Relaxed surfaces of Ca3La2Sb3O14 (C2/m)

Miller indices refer to the conventional cell with roughly a = 13.1 Å, b = 7.6 Å, c = 7.5 Å, beta = 124.9°. A slab's termination, or an adsorbate's site, needn't be the most stable one. Unless it was free, the lattice is the bulk crystal's, which may come from another functional.

A (51-1) slab (15 Ca, 10 La, 70 O and 15 Sb atoms, net moment 5 μB), relaxed in r2SCAN with the first 42 atoms held:
110
Lattice="10.6488 0 0 -5.2398 11.9139 0 0 0 27.4172" pbc="T T F"
O 0.692 4.21 11.558
O -4.141 10.368 11.665
O 1.538 6.702 11.889
Sb -0.014 2.384 12.014
Ca 5.311 2.384 12.014
La -2.634 8.341 12.014
Sb 2.691 8.341 12.014
O 3.844 9.981 12.14
O -1.127 6.314 12.364
O 9.929 0.558 12.471
O 6.664 0.58 12.571
O 3.649 0.715 12.792
O 6.55 6.511 12.976
O 3.923 7.075 12.986
Ca 2.673 4.767 13.202
Ca 7.997 4.767 13.202
La 0.053 10.724 13.202
Sb 5.377 10.724 13.202
O 1.423 2.458 13.418
O -1.204 3.022 13.428
O 1.697 8.818 13.612
O -1.318 8.953 13.833
O 6.066 8.975 13.933
O 6.473 3.219 14.041
O -3.738 11.466 14.265
Sb 2.655 1.192 14.39
La 7.98 1.192 14.39
Ca 0.035 7.149 14.39
Sb 5.36 7.149 14.39
O 3.808 2.832 14.515
O 4.247 11.079 14.739
O 4.654 5.323 14.846
O 1.389 5.345 14.946
O -1.627 5.48 15.168
O 1.275 11.276 15.352
O -1.353 11.84 15.362
La 0.018 3.575 15.578
Sb 5.342 3.575 15.578
Ca -2.602 9.531 15.578
Ca 2.722 9.531 15.578
O 6.797 7.223 15.794
O 4.169 7.787 15.803
O 1.643 2.819 7.808
O 8.614 3.015 8.015
O 1.048 8.815 8.199
O 5.249 11.109 8.341
O -1.581 9.51 8.378
Sb 5.38 1.173 8.508
La -0.307 1.782 8.465
Ca 2.462 7.206 8.499
O 3.963 5.473 8.71
Ca -2.422 6.969 8.691
O 6.724 5.1 8.825
O 4.138 11.337 9.057
O 0.705 11.399 9.32
O 1.217 5.658 9.35
La 2.56 3.638 9.647
Sb 7.818 3.695 9.648
Sb 0.022 9.527 9.623
O 6.684 1.991 9.728
O 3.968 1.564 9.764
O -1.477 5.175 9.798
O -0.712 7.7 10.149
O 6.714 7.811 10.06
Ca 5.222 9.448 10.078
O 3.633 7.886 10.342
O 1.083 1.707 10.521
O 9.191 2.388 10.575
La 5.377 5.926 10.708
Ca 7.813 0.008 10.835
Ca 2.661 0.064 10.899
Sb 0.018 5.964 10.856
O 1.455 9.613 11.046
O -1.214 10.189 11.001
O 6.92 4.083 11.321
O 3.881 4.125 11.39
O 1.649 1.677 15.993
O 6.062 1.847 16.326
O 9.286 1.78 16.349
O 1.3 8.052 16.644
Ca -5.149 11.88 16.638
Sb 5.33 0.03 16.734
O 6.82 4.346 16.749
Sb -2.581 6.004 16.748
La 2.686 6.025 16.798
O -1.356 7.561 16.802
O 4.214 3.861 17.181
O -0.59 10.141 17.246
O -3.72 10.147 17.461
O 3.859 10.159 17.651
Ca 7.844 2.373 17.761
O -1.472 4.569 17.791
La 5.497 8.255 17.794
Ca 2.65 2.285 17.862
O 1.278 4.093 17.88
Sb -0.001 8.371 18.042
O 6.895 0.168 18.078
O 4.164 0.665 18.153
O 7.106 6.471 18.358
O 4.193 6.571 18.5
O 1.234 0.607 18.745
Ca 5.526 4.957 18.695
O 0.644 6.611 18.823
Sb -0.026 4.854 19.047
Sb 2.623 10.685 19.006
La -2.262 10.756 19.064
O 1.368 9.29 19.223
O -1.326 8.736 19.375
O 3.402 11.427 20.467
O -0.404 4.02 20.61

A (11-2) slab (12 Ca, 8 La, 56 O and 12 Sb atoms, net moment 2 μB), relaxed in r2SCAN with the first 33 atoms held:
88
Lattice="7.5138 0 0 3.6934 12.5141 0 0 0 28.1926" pbc="T T F"
O 3.89 8.229 11.741
Ca 1.891 3.969 11.912
Sb 5.648 3.969 11.912
Sb 3.738 10.226 11.912
La 7.495 10.226 11.912
O 11.1 12.224 12.082
O 6.296 2.108 12.297
O 7.469 7.94 12.342
O 1.599 1.748 12.546
O 3.99 3.488 12.798
O 9.719 9.851 13.066
O 5.105 9.952 13.36
Ca 3.795 1.121 13.514
Sb 7.552 1.121 13.514
Ca 5.642 7.378 13.514
La 9.399 7.378 13.514
O 6.179 4.804 13.668
O 1.565 4.905 13.962
O 7.294 11.268 14.23
O 5.991 0.494 14.482
O 1.294 0.134 14.731
O 3.815 6.816 14.686
O 7.698 2.532 14.947
La 3.789 4.53 15.117
Sb 7.546 4.53 15.117
Sb 5.636 10.787 15.117
Ca 9.393 10.787 15.117
O 7.394 6.527 15.287
O 3.763 2.243 15.547
O 6.284 8.925 15.502
O 9.101 8.566 15.751
O 3.978 10.306 16.003
O 6.013 4.155 16.271
O 5.018 3.109 7.414
O 3.312 10.109 7.779
O 7.851 5.39 8.244
O 6.989 11.77 8.46
Ca 5.46 9.569 8.573
O 8.299 11.752 8.569
La 7.285 3.377 8.671
Sb 3.864 3.625 8.755
O 3.647 5.468 8.825
Sb 9.411 9.619 8.868
O 7.444 1.283 9.269
O 2.253 2.833 9.333
O 2.351 7.815 9.316
O 7.611 9.174 9.26
O 5.305 7.583 9.421
O 5.042 3.04 10.171
Ca 7.499 6.78 10.209
Sb 3.79 6.835 10.308
La 1.804 0.541 10.404
Ca 5.732 0.583 10.518
O 9.778 10.582 10.524
O 5.18 10.602 10.632
O 7.304 4.325 10.934
O 2.293 6.089 11.302
O 5.104 5.805 11.437
O 3.79 0.032 11.456
Ca 1.908 1.594 16.568
La 5.694 1.666 16.596
Ca 3.771 7.935 16.591
Sb 7.531 7.939 16.64
O 1.349 4.247 16.662
O 6.166 11.606 16.927
O 9.033 11.764 17.151
O 3.603 5.501 17.41
O 5.988 7.282 17.677
O 8.848 7.05 17.878
O 7.666 1.181 17.995
O 7.582 9.301 18.133
La 3.789 11.375 18.203
Sb 1.951 5.227 18.339
Ca 5.601 5.153 18.362
Sb 7.567 11.326 18.408
O 3.666 0.856 18.531
O 3.779 9.074 18.713
O 2.454 3.312 19.063
O 5.44 2.96 19.18
O 7.796 4.924 19.268
Ca 7.692 2.738 19.51
Ca 9.363 8.581 19.497
O 5.97 10.889 19.526
La 5.638 8.48 19.605
O 9.007 10.915 19.679
Sb 3.838 2.204 19.934
O 2.79 6.294 20.001
O 4.247 6.529 20.018

A (310) slab (12 Ca, 8 La, 56 O and 12 Sb atoms, net moment 2 μB), relaxed in r2SCAN with the first 32 atoms held:
88
Lattice="7.4949 0 0 3.7277 12.5302 0 0 0 28.433" pbc="T T F"
O 10.723 12.16 11.922
O 7.85 12.511 11.997
O 5.439 10.691 12.341
O 7.14 4.439 12.597
O 4.267 4.272 12.915
La 1.884 0.585 13.058
Sb 5.631 0.585 13.058
Ca 3.747 6.85 13.058
Ca 7.495 6.85 13.058
O 3.228 9.428 13.201
O 7.85 9.261 13.52
O 2.056 3.009 13.775
O 7.14 1.189 14.119
O 4.267 1.54 14.195
O 5.572 7.403 14.238
O 9.088 11.665 14.421
Sb 3.747 3.425 14.663
Ca 7.495 3.425 14.663
La 5.611 9.69 14.663
Sb 9.359 9.69 14.663
O 9.629 7.715 14.904
O 3.228 5.31 15.131
O 5.651 11.978 15.087
O 7.85 5.661 15.206
O 5.439 3.841 15.55
O 3.373 10.119 15.806
O 7.995 9.952 16.124
Ca 0 0 16.267
Ca 3.747 0 16.267
Sb 1.864 6.265 16.267
La 5.611 6.265 16.267
O 3.228 2.578 16.41
O 4.539 11.328 7.015
O 9.241 8.981 7.903
La 9.629 11.069 8.181
Sb 7.429 4.599 8.285
Ca 3.884 4.666 8.292
O 5.732 8.818 8.409
Sb 5.584 10.686 8.394
O 1.783 4.795 8.726
O 5.72 0.696 8.765
O 7.035 6.398 8.848
O 4.149 6.648 8.895
O 7.175 11.475 9.009
La 9.368 7.605 9.668
O 4.324 11.213 9.762
Sb 5.617 7.424 9.877
O 7.062 3.699 9.996
Ca 3.966 1.2 10.09
Ca 7.363 1.192 10.132
O 4.207 3.656 10.193
O 9.573 9.989 10.537
O 7.119 8.169 10.813
O 1.884 1.742 10.93
O 4.225 8.435 10.909
O 5.445 6.034 11.303
La 1.904 4.058 11.483
Sb 5.638 4.06 11.48
Sb 3.738 10.272 11.498
Ca 7.537 10.28 11.497
O 5.801 2.054 11.681
O 1.933 6.323 11.753
O 7.85 2.389 16.676
O 5.748 8.682 16.959
O 3.359 6.904 17.38
O 7.955 7.155 17.456
O 5.57 0.369 17.723
O 1.749 4.87 17.691
La 5.656 2.763 17.818
Sb 7.436 9.059 17.805
Sb 1.801 2.824 17.922
Ca 3.724 9.084 17.895
O 1.938 0.773 18.089
O 5.642 5.049 18.346
O 6.866 10.919 18.33
O 9.06 9.39 18.804
O 3.386 3.182 19.011
Ca 3.664 5.423 19.069
O 7.845 3.241 19.189
Ca 7.55 5.497 19.167
O 4.076 11.027 19.16
O 6.565 7.95 19.545
Sb 5.672 12.001 19.502
O 5.208 7.817 19.576
La 9.163 11.637 19.562
O 7.114 12.14 20.694
O 7.031 0.59 20.915
O 0.833 0.648 20.974

A (21-1) slab (15 Ca, 10 La, 70 O and 15 Sb atoms, net moment 5 μB), relaxed in r2SCAN with the first 42 atoms held:
110
Lattice="10.6488 0 0 -5.3029 11.9023 0 0 0 27.4352" pbc="T T F"
O 0.692 6.49 11.56
O 6.515 0.335 11.696
O 3.887 0.781 12.041
Sb 2.655 2.377 12.021
La 7.98 2.377 12.021
O 1.423 3.973 12.001
Sb 0.004 8.328 12.021
La 5.328 8.328 12.021
O -1.204 4.419 12.346
O -0.685 10.166 12.482
O -3.949 10.124 12.576
O 3.684 10.1 12.833
O 6.473 4.21 12.955
O 3.808 3.615 13.103
Ca 0 0 13.21
Sb 5.324 0 13.21
Ca -2.651 5.951 13.21
Ca 2.673 5.951 13.21
O 1.538 8.287 13.317
O -1.127 7.693 13.465
O 1.662 1.803 13.586
O 9.295 1.778 13.844
O 6.03 1.736 13.938
O 6.55 7.484 14.074
La 0.018 3.574 14.399
Sb 5.342 3.574 14.399
O 3.923 7.929 14.419
La -2.634 9.525 14.399
Sb 2.691 9.525 14.399
O 1.459 11.121 14.379
O -1.169 11.567 14.724
O 4.654 5.412 14.86
O 1.389 5.37 14.953
O -1.627 5.346 15.211
O -4.141 11.358 15.333
O 3.844 10.763 15.481
Ca 2.687 1.197 15.588
Ca 8.011 1.197 15.588
Ca 0.035 7.148 15.588
Sb 5.36 7.148 15.588
O 6.876 3.533 15.694
O 4.211 2.938 15.843
O 1.654 7.899 7.795
O -2.032 7.678 7.997
O 0.971 1.937 8.181
O -0.05 11.26 8.317
O 8.956 1.236 8.455
Ca 2.419 3.528 8.467
O 6.883 5.804 8.499
Sb 5.427 9.517 8.515
Ca -0.265 8.888 8.585
Ca 8.286 3.753 8.675
O 4.058 5.143 8.783
O -1.221 11.073 8.994
O -4.671 11.222 9.287
O 1.224 5.018 9.39
Sb -0.017 1.198 9.62
La 2.532 7.048 9.655
Sb -2.728 7.072 9.665
O -1.474 5.526 9.8
O 6.718 8.739 9.781
O 4.037 9.105 9.815
La 5.234 1.273 9.912
O 6.668 2.959 10.004
O -0.737 3.025 10.18
O 3.623 2.901 10.366
O 1.115 8.987 10.537
O -1.471 8.333 10.633
Ca -2.779 10.712 10.828
O 1.507 1.13 10.939
Sb 0 4.759 10.864
Ca 5.297 4.78 10.867
Ca 2.719 10.623 10.9
O 9.397 0.54 10.987
O 6.897 6.511 11.207
O 3.885 6.526 11.4
O 1.7 8.917 15.957
O 6.094 8.85 16.321
O -1.319 8.925 16.365
O 1.264 2.687 16.616
Sb 8.055 4.721 16.744
Sb 5.374 10.699 16.744
O -1.329 3.206 16.771
La 2.664 4.715 16.794
O 6.786 6.347 16.78
La 0.208 10.736 16.795
O 10.005 0.61 17.246
O 4.226 6.836 17.2
O 6.848 0.742 17.421
O 3.842 0.642 17.678
Ca 5.465 2.482 17.681
O 1.248 6.632 17.849
Ca -2.765 8.334 17.758
O -1.591 6.107 17.934
Ca 2.656 8.463 17.909
O -3.635 10.578 18.014
Sb -0.029 2.346 18.062
O 4.29 10.032 18.201
O 7.038 4.19 18.322
O 4.203 4.227 18.589
O 1.442 10.159 18.67
O 0.658 4.113 18.779
La 5.541 5.732 18.916
Sb 2.601 0.057 19.001
Sb -0.022 5.87 19.042
La 2.922 11.841 19.028
O 1.356 1.458 19.223
O 9.286 2.028 19.383
O -1.938 11.128 20.423
O -0.336 6.62 20.661

A (13-1) slab (15 Ca, 10 La, 70 O and 15 Sb atoms, net moment 1 μB), relaxed in r2SCAN with the first 40 atoms held:
110
Lattice="10.6312 0 0 -5.2739 11.8615 0 0 0 27.6608" pbc="T T F"
O 1.439 0.292 11.597
Sb 0.014 4.758 11.988
Ca 5.329 4.758 11.988
Sb -2.623 10.689 11.988
La 2.693 10.689 11.988
O -1.412 9.223 12.379
O 0.988 3.151 12.529
O 4.02 2.94 12.6
O 1.467 8.54 12.609
O 7.36 2.728 12.671
O -4.063 9.523 12.784
O 4.118 8.547 13.112
Ca 0 1.206 13.183
Ca 5.316 1.206 13.183
La -2.637 7.137 13.183
Sb 2.679 7.137 13.183
O 1.239 5.727 13.254
O -1.211 4.751 13.582
O -2.003 11.546 13.695
O 3.89 5.733 13.757
O 4.369 11.122 13.838
O 1.338 11.334 13.766
O 6.769 5.05 13.987
La 2.665 3.585 14.378
Sb 7.98 3.585 14.378
Ca 0.028 9.516 14.378
Sb 5.343 9.516 14.378
O 9.192 2.12 14.769
O 6.317 7.909 14.919
O 1.439 1.437 14.999
O -1.282 7.698 14.99
O 2.058 7.486 15.061
O 6.541 2.419 15.174
O 4.09 1.443 15.502
Sb 2.651 0.033 15.573
La 7.966 0.033 15.573
Ca 0.014 5.964 15.573
Ca 5.329 5.964 15.573
O -4.063 10.485 15.644
O 4.118 9.509 15.972
O -4.115 10.49 7.75
O 8.121 3.8 8.14
O 1.506 11.472 8.229
Ca 5.644 3.375 8.436
O 6.853 7.724 8.515
La 2.73 9.23 8.462
O -1.218 10.66 8.477
Sb -2.769 9.488 8.554
O 8.199 2.422 8.697
Ca -0.226 3.397 8.761
O 4.012 7.25 8.801
O 4.592 1.584 8.941
O -1.578 7.981 8.9
O 1.075 1.846 9.147
O 1.409 7.327 9.169
O 3.768 4.428 9.36
Sb 0.016 11.779 9.544
La 7.98 5.857 9.69
Sb 2.754 6.032 9.659
Ca -5.042 11.726 9.668
O 4 9.971 10.052
O 1.086 10.167 10.067
O 6.608 3.798 10.35
O 1.245 4.78 10.301
O -3.4 9.826 10.35
La 2.696 2.298 10.613
Ca 5.33 8.244 10.749
Sb 7.877 2.369 10.828
O -1.29 3.817 10.756
Ca -0.028 8.303 10.764
O 6.53 0.881 10.871
O -1.199 11.816 11.121
O 9.191 0.996 11.188
O 6.655 6.535 11.313
O -0.954 6.35 11.394
O 3.41 6.634 11.363
O -1.929 4.372 16.114
O 4.315 4.048 16.259
O -1.417 10.565 16.311
O 1.331 4.217 16.412
O 1.488 9.799 16.543
Sb 5.319 2.442 16.712
Ca -0.143 2.48 16.699
Sb 2.728 8.292 16.766
La -2.683 8.398 16.754
O 6.868 6.239 17.134
O 6.239 0.822 17.437
O 3.915 6.832 17.37
O 1.291 7.062 17.44
O 1.868 0.429 17.476
O 9.228 0.64 17.6
Ca 5.286 10.585 17.729
O -1.176 6.29 17.812
O 6.62 3.371 17.871
Sb 7.987 4.87 17.95
La 2.615 4.7 18.068
Ca -0.023 10.672 18.082
O 4.062 2.51 18.286
O 6.455 8.903 18.396
O 3.156 9.292 18.455
O -1.444 3.418 18.557
Sb 2.801 1.231 18.96
La 7.908 1.694 18.993
Sb 0.144 7.033 18.978
Ca 5.757 6.971 18.972
O -0.499 8.747 19.205
O 1.596 2.561 19.43
O 7.319 5.451 19.634
O -1.389 11.783 19.676
O 1.182 5.827 19.921

A (111) slab (9 Ca, 6 La, 42 O and 9 Sb atoms, net moment 3 μB), relaxed in r2SCAN with the first 22 atoms held:
66
Lattice="7.5138 0 0 0.0895 10.6484 0 0 0 25.4849" pbc="T T F"
O 7.319 1.664 11.587
Ca 1.904 2.671 11.64
Sb 5.661 2.671 11.64
O 0.196 6.029 11.634
O 3.775 6.696 11.637
Ca 1.949 7.995 11.64
La 5.706 7.995 11.64
O 0.122 9.295 11.644
O 3.701 9.961 11.647
O 4.003 3.678 11.694
O 5.13 1.443 13.149
O 6.309 3.819 13.156
O 2.23 1.221 13.366
O 1.612 4.198 13.374
La 0.006 0.018 13.524
Sb 3.763 0.018 13.524
Sb 0.051 5.342 13.524
Ca 3.808 5.342 13.524
O 6.004 6.486 13.674
O 5.385 9.463 13.681
O 1.307 6.865 13.892
O 2.486 9.24 13.898
O 0.402 8.42 7.195
O 3.604 7.381 7.437
Ca 5.748 8.053 7.817
O 3.84 0.817 7.902
O 0.036 1.342 7.901
O 3.714 3.814 7.945
O 7.485 4.406 7.938
La 1.873 2.595 8.003
Ca 5.632 2.589 8.112
Sb 1.967 7.986 8.071
O 1.556 6.666 9.397
O 2.307 9.31 9.4
O 6.104 6.557 9.457
O 5.319 9.433 9.501
Sb 3.755 0.079 9.693
Sb 0.053 5.242 9.685
La 3.842 5.256 9.827
Ca 0.015 0.111 9.903
O 2.184 1.206 9.985
O 1.631 4.118 9.987
O 5.113 1.465 10.167
O 6.129 3.928 10.171
Ca 5.656 2.683 15.196
O 3.93 0.828 15.36
La 1.89 2.678 15.441
O 7.379 4.534 15.414
O 3.616 7.003 15.436
Sb 1.941 8.022 15.392
Ca 5.715 8.01 15.422
O 7.477 1.402 15.483
O 0.274 9.014 15.502
O 3.867 4.054 15.58
O 1.4 6.739 16.889
O 2.612 9.192 16.888
Sb 3.738 0.063 17.134
Sb 0.078 5.319 17.157
La 3.729 5.461 17.232
O 6.066 6.516 17.219
O 5.403 9.594 17.197
Ca 0.127 10.625 17.175
O 2.217 1.128 17.537
O 1.567 4.224 17.624
O 5.228 1.166 17.833
O 6.062 4.391 17.997

A (010) slab (9 Ca, 6 La, 42 O and 9 Sb atoms, net moment 3 μB), relaxed in r2SCAN with the first 22 atoms held:
66
Lattice="7.4949 0 0 -0.0395 10.6311 0 0 0 25.4784" pbc="T T F"
Ca 0 0 11.602
Sb 3.747 0 11.602
O 5.439 0.98 11.602
O 1.593 3.277 11.602
O 5.651 4.013 11.602
Ca -0.02 5.316 11.602
Ca 3.728 5.316 11.602
O 1.805 6.618 11.602
O 5.862 7.354 11.602
O 2.017 9.651 11.602
O 3.228 1.223 13.111
O 4.227 9.408 13.111
O 0.355 1.441 13.397
O 7.1 9.19 13.397
Sb 1.864 2.658 13.493
La 5.611 2.658 13.493
La 1.844 7.973 13.493
Sb 5.592 7.973 13.493
O 3.373 3.875 13.59
O 4.083 6.756 13.59
O 0.5 4.092 13.876
O 6.956 6.539 13.876
O 5.87 4.742 7.288
O 1.585 5.89 7.288
Ca 3.728 5.316 7.797
O 2.008 1.854 7.881
O 5.448 8.777 7.881
Ca 3.747 0 8.025
O 5.597 1.169 8
Sb -0.02 5.316 8.014
O 1.859 9.462 8
Ca 0 0 8.068
O 0.351 3.995 9.333
O 7.105 6.636 9.333
O 3.298 3.888 9.441
O 4.157 6.743 9.441
Sb 1.857 2.589 9.719
La 5.572 2.582 9.72
La 1.883 8.049 9.72
Sb 5.599 8.043 9.719
O 0.319 1.43 9.891
O 7.136 9.201 9.891
O 3.272 1.247 10.137
O 4.184 9.384 10.137
Ca 0 0 15.257
O 2.058 1.882 15.347
O 5.398 8.749 15.347
Sb -0.02 5.316 15.398
Ca 3.728 5.316 15.414
Ca 3.747 0 15.526
O 5.644 1.339 15.534
O 5.787 4.305 15.466
O 1.669 6.326 15.466
O 1.811 9.292 15.534
O 0.573 4.018 16.81
O 6.883 6.613 16.81
Sb 1.953 2.573 17.142
Sb 5.502 8.058 17.142
O 3.406 3.826 17.244
O 4.049 6.805 17.244
La 5.757 2.647 17.272
La 1.698 7.984 17.272
O 3.493 1.387 17.611
O 3.963 9.244 17.611
O 0.46 1.594 17.777
O 6.996 9.037 17.777

A (11-2) slab (12 Ca, 8 La, 56 O and 12 Sb atoms, net moment 3.9 μB), relaxed in r2SCAN with the first 39 atoms held:
88
Lattice="7.5138 0 0 3.6934 12.5141 0 0 0 29.1839" pbc="T T F"
O 5.105 9.952 12.043
Ca 3.795 1.121 12.197
Sb 7.552 1.121 12.197
Ca 5.642 7.378 12.197
La 9.399 7.378 12.197
O 6.179 4.804 12.351
O 1.565 4.905 12.645
O 7.294 11.268 12.913
O 5.991 0.494 13.165
O 1.294 0.134 13.414
O 3.815 6.816 13.369
O 7.698 2.532 13.629
La 3.789 4.53 13.799
Sb 7.546 4.53 13.799
Sb 5.636 10.787 13.799
Ca 9.393 10.787 13.799
O 7.394 6.527 13.969
O 3.763 2.243 14.23
O 6.284 8.925 14.185
O 9.101 8.566 14.434
O 3.978 10.306 14.686
O 6.013 4.155 14.954
O 1.399 4.255 15.248
Ca 1.936 1.682 15.402
La 5.693 1.682 15.402
Ca 3.783 7.939 15.402
Sb 7.54 7.939 15.402
O 6.167 11.622 15.556
O 9.066 11.723 15.85
O 3.588 5.572 16.118
O 5.979 7.312 16.37
O 7.623 1.12 16.574
O 8.796 6.952 16.619
O 7.685 9.35 16.834
Sb 1.93 5.09 17.004
Ca 5.687 5.09 17.004
La 3.777 11.347 17.004
Sb 7.534 11.347 17.004
O 3.688 0.831 17.175
O 5.198 7.02 7.769
O 7.651 1.006 7.915
Ca 7.257 6.485 9.05
La 1.763 0.363 9.148
Sb 3.948 6.756 9.1
Ca 5.844 0.417 9.229
O 4.474 3.299 9.166
O 2.214 6.035 9.249
O 9.721 10.585 9.328
O 5.256 10.548 9.439
O 7.302 4.375 9.721
O 3.782 0.024 9.993
O 5.107 5.859 10.318
O 3.777 8.169 10.382
Ca 1.894 3.945 10.55
Sb 5.685 3.9 10.644
Sb 3.676 10.217 10.569
La 7.508 10.218 10.698
O 7.467 7.865 10.78
O 3.658 12.224 10.788
O 6.234 2.031 10.96
O 1.561 1.775 11.117
O 3.95 3.49 11.464
O 9.743 9.76 11.818
O 2.517 3.227 17.373
O 3.796 9.069 17.408
O 5.347 2.944 17.578
O 7.811 4.627 18.023
O 6.067 10.997 18.287
Ca 7.607 2.238 18.473
La 5.742 8.506 18.529
Ca 9.452 8.467 18.467
O 9.001 11.021 18.457
Sb 3.815 2.296 18.573
O 2.436 6.019 18.706
O 11.121 12.493 19.233
O 5.53 5.817 19.389
O 2.284 1.735 19.591
O 5.266 1.464 19.703
O 7.68 7.737 19.672
O 3.999 3.928 19.862
Sb 3.754 5.97 20.124
O 3.898 7.871 20.055
Sb 9.322 12.119 20.078
La 7.876 5.721 20.188
Ca 5.659 12.157 20.329
O 7.753 11.671 20.974
O 10.798 11.65 21.268
O 2.457 5.603 21.432
